Relaxed structures: P3m1 CuScS2(11-20) on P63mc CdS(10-10)

2 cells of CuScS2(11-20) on 3 of CdS(10-10), with [1-100] along [0001]; the film is strained by +4.8% and +4.0% in the plane and −2.7% along its normal. The learned potential PET-MAD placed the film on the substrate, for up to three pairs of terminations. DFT then relaxed up to 6 Å on each side of the interface, with the rest of the substrate held and the rest of the film rigid, and the same atoms of each slab alone.

The interface (36 Cd, 24 Cu, 84 S and 24 Sc atoms), relaxed in r2SCAN+rVV10:
168
Lattice="0 6.7608 0 -12.4477 0 0 0 0 56" pbc="T T F"
S -10.373 4.019 7.323
S -6.224 4.019 7.323
S -2.075 4.019 7.323
Cd -10.37 6.305 8.075
Cd -6.221 6.305 8.075
Cd -2.071 6.305 8.075
Cd -8.298 3.365 8.563
Cd -4.149 3.365 8.563
Cd 0 3.365 8.563
S -12.446 0.775 8.712
S -8.297 0.775 8.712
S -4.147 0.775 8.712
S -8.298 4.176 11.028
S -4.149 4.176 11.028
S 0 4.176 11.028
Cd -8.298 6.713 11.131
Cd -4.149 6.713 11.131
Cd 0 6.713 11.131
S -10.373 0.842 12.255
S -6.224 0.842 12.255
S -2.075 0.842 12.255
Cd -10.373 3.383 12.255
Cd -6.224 3.383 12.255
Cd -2.075 3.383 12.255
Cd -10.373 0.003 14.651
Cd -6.224 0.003 14.651
Cd -2.075 0.003 14.651
S -10.373 4.223 14.651
S -6.224 4.223 14.651
S -2.075 4.223 14.651
S -8.299 0.842 15.848
S -4.149 0.842 15.848
S 0 0.842 15.848
Cd -8.299 3.383 15.848
Cd -4.149 3.383 15.848
Cd 0 3.383 15.848
Cd -8.299 0.003 18.244
Cd -4.149 0.003 18.244
Cd 0 0.003 18.244
S -8.299 4.223 18.244
S -4.149 4.223 18.244
S 0 4.223 18.244
S -10.373 0.842 19.442
S -6.224 0.842 19.442
S -2.075 0.842 19.442
Cd -10.373 3.383 19.442
Cd -6.224 3.383 19.442
Cd -2.075 3.383 19.442
Cd -10.373 0.003 21.837
Cd -6.224 0.003 21.837
Cd -2.075 0.003 21.837
S -10.373 4.223 21.837
S -6.224 4.223 21.837
S -2.075 4.223 21.837
S -8.296 0.846 22.949
Cd -0.004 3.321 22.982
Cd -8.293 3.367 22.953
S -12.435 0.783 23.076
S -4.174 0.887 23.073
Cd -4.151 3.446 23.111
S -8.309 4.16 25.308
Cd -8.238 6.687 25.257
S -12.419 4.111 25.371
Cd -4.339 0.188 25.532
S -4.199 4.39 25.498
Cd -12.403 6.636 25.492
S -2.061 1.006 26.436
Cd -10.341 3.092 26.36
S -10.229 0.51 26.682
Cd -6.276 3.526 26.726
S -6.468 0.995 26.797
Cd -2.088 3.623 26.757
Sc -8.402 0.531 28.609
S -7.137 5.03 28.707
S -1.042 5.137 28.689
S -3.891 2.779 28.817
Sc -2.361 0.596 28.891
S -10.151 2.96 28.891
Cu -5.066 4.609 29.433
Cu -11.386 4.792 29.381
S -10.063 6.295 30.447
Cu -11.064 1.644 30.529
S -7.173 1.706 30.47
S -0.917 1.714 30.525
Sc -8.532 3.941 30.495
Sc -2.325 3.923 30.501
S -3.938 6.231 30.527
Cu -4.885 1.636 30.558
Sc -8.538 0.545 32.328
Cu -11.049 5.041 32.263
Cu -4.857 4.988 32.333
S -0.918 5.101 32.332
Sc -2.304 0.527 32.388
S -3.893 2.836 32.371
S -10.119 2.853 32.365
S -7.151 5.115 32.354
Cu -11.069 1.654 34.139
S -7.149 1.705 34.137
Cu -4.845 1.654 34.139
S -0.925 1.705 34.137
Sc -8.515 3.922 34.139
Sc -2.291 3.922 34.139
S -10.114 6.211 34.139
S -3.89 6.211 34.139
Sc -8.515 0.541 35.952
Sc -2.291 0.541 35.952
S -10.114 2.83 35.952
S -3.89 2.83 35.952
Cu -11.069 5.035 35.952
Cu -4.845 5.035 35.952
S -7.149 5.086 35.95
S -0.925 5.086 35.95
Cu -11.069 1.654 37.764
S -7.149 1.705 37.763
Cu -4.845 1.654 37.764
S -0.925 1.705 37.763
Sc -8.515 3.922 37.765
Sc -2.291 3.922 37.765
S -10.114 6.211 37.764
S -3.89 6.211 37.764
Sc -8.515 0.541 39.578
Sc -2.291 0.541 39.578
S -10.114 2.83 39.577
S -3.89 2.83 39.577
Cu -11.069 5.035 39.577
Cu -4.845 5.035 39.577
S -7.149 5.086 39.576
S -0.925 5.086 39.576
Cu -11.069 1.654 41.39
S -7.149 1.705 41.388
Cu -4.845 1.654 41.39
S -0.925 1.705 41.388
Sc -8.515 3.922 41.39
Sc -2.291 3.922 41.39
S -10.114 6.211 41.39
S -3.89 6.211 41.39
Sc -8.515 0.541 43.203
Sc -2.291 0.541 43.203
S -10.114 2.83 43.203
S -3.89 2.83 43.203
Cu -11.069 5.035 43.203
Cu -4.845 5.035 43.203
S -7.149 5.086 43.201
S -0.925 5.086 43.201
Sc -8.523 3.927 44.939
Sc -2.299 3.927 44.939
Cu -11.102 1.594 45.01
Cu -4.879 1.594 45.01
S -7.169 1.722 45.006
S -0.945 1.722 45.006
S -10.1 6.213 44.982
S -3.876 6.213 44.982
S -10.169 2.799 46.848
S -3.946 2.799 46.848
Cu -11.031 5.07 46.847
S -7.114 5.144 46.771
Cu -4.807 5.07 46.847
S -0.89 5.144 46.771
Sc -8.494 0.608 46.995
Sc -2.27 0.608 46.995
Cu -11.365 1.174 48.094
Cu -5.141 1.174 48.094
Sc -8.565 3.981 48.325
Sc -2.341 3.981 48.325
S -10.018 6.109 48.631
S -3.794 6.109 48.631
S -7.19 1.929 48.687
S -0.967 1.929 48.687

The strained slab of P3m1 CuScS2(11-20) alone (24 Cu, 48 S and 24 Sc atoms), relaxed in r2SCAN+rVV10:
96
Lattice="0 6.7608 0 -12.4477 0 0 0 0 33.6" pbc="T T F"
S -10.026 2.74 6.837
S -3.802 2.739 6.837
S -7.188 5.318 6.801
S -0.964 5.317 6.801
Sc -8.576 0.61 7.144
Sc -2.353 0.609 7.144
Cu -11.36 4.536 7.373
Cu -5.136 4.535 7.372
Sc -8.498 3.998 8.485
Sc -2.275 3.997 8.485
Cu -11.039 1.678 8.602
Cu -4.815 1.678 8.602
S -10.175 6.187 8.623
S -3.952 6.187 8.622
S -7.122 1.76 8.7
S -0.898 1.76 8.7
Sc -8.548 0.546 10.533
Sc -2.325 0.545 10.533
S -10.108 2.836 10.48
S -3.885 2.836 10.48
Cu -11.095 4.983 10.465
Cu -4.872 4.983 10.464
S -7.173 5.104 10.465
S -0.949 5.104 10.465
Cu -11.076 1.655 12.266
S -7.156 1.706 12.265
Cu -4.853 1.655 12.266
S -0.933 1.706 12.265
Sc -8.523 3.923 12.267
Sc -2.299 3.923 12.267
S -10.122 6.212 12.267
S -3.898 6.212 12.267
Sc -8.523 0.542 14.08
Sc -2.299 0.542 14.08
S -10.122 2.831 14.079
S -3.898 2.831 14.079
Cu -11.076 5.036 14.079
Cu -4.853 5.036 14.079
S -7.156 5.087 14.078
S -0.933 5.087 14.078
Cu -11.076 1.655 15.892
S -7.156 1.706 15.89
Cu -4.853 1.655 15.892
S -0.933 1.706 15.89
Sc -8.523 3.923 15.892
Sc -2.299 3.923 15.892
S -10.122 6.212 15.892
S -3.898 6.212 15.892
Sc -8.523 0.542 17.705
Sc -2.299 0.542 17.705
S -10.122 2.831 17.705
S -3.898 2.831 17.705
Cu -11.076 5.036 17.705
Cu -4.853 5.036 17.705
S -7.156 5.087 17.703
S -0.933 5.087 17.703
Cu -11.076 1.655 19.517
S -7.156 1.706 19.516
Cu -4.853 1.655 19.517
S -0.933 1.706 19.516
Sc -8.523 3.923 19.518
Sc -2.299 3.923 19.518
S -10.122 6.212 19.518
S -3.898 6.212 19.518
Sc -8.523 0.542 21.331
Sc -2.299 0.542 21.331
S -10.122 2.831 21.33
S -3.898 2.831 21.33
Cu -11.076 5.036 21.33
Cu -4.853 5.036 21.33
S -7.156 5.087 21.329
S -0.933 5.087 21.329
Cu -11.11 1.595 23.137
Cu -4.886 1.595 23.137
S -7.176 1.723 23.134
S -0.953 1.723 23.134
Sc -8.531 3.928 23.067
Sc -2.307 3.928 23.067
S -10.107 6.214 23.11
S -3.884 6.214 23.11
S -7.121 5.145 24.898
S -0.897 5.145 24.898
S -10.177 2.8 24.976
S -3.953 2.8 24.976
Cu -11.038 5.071 24.975
Cu -4.814 5.071 24.975
Sc -8.502 0.609 25.123
Sc -2.278 0.609 25.123
Cu -11.373 1.175 26.221
Cu -5.149 1.175 26.221
Sc -8.572 3.982 26.453
Sc -2.349 3.982 26.453
S -7.198 1.93 26.814
S -0.974 1.93 26.814
S -10.026 6.11 26.758
S -3.802 6.11 26.758
